Relaxed crystal structures

NaInSe2 (Fdd2), relaxed in r2SCAN+rVV10:
{"group": "Fdd2", "cell": {"a": 10.771, "b": 8.791, "c": 8.962}, "sites": [["In", "8a", 0, 0, 0], ["Na", "8a", 0, 0, 0.5594], ["Se", "16b", 0.2294, 0.0059, 0.0873]]}

NaAlTe2 (Pna21), relaxed in r2SCAN:
{"group": "Pna2_1", "cell": {"a": 7.451, "b": 10.157, "c": 7.264}, "sites": [["Na", "4a", 0.4296, 0.1168, 0.503], ["Al", "4a", 0.0644, 0.126, 0.0292], ["Te", "4a", 0.0316, 0.1003, 0.3875], ["Te", "4a", 0.4014, 0.1569, 0.9287]]}
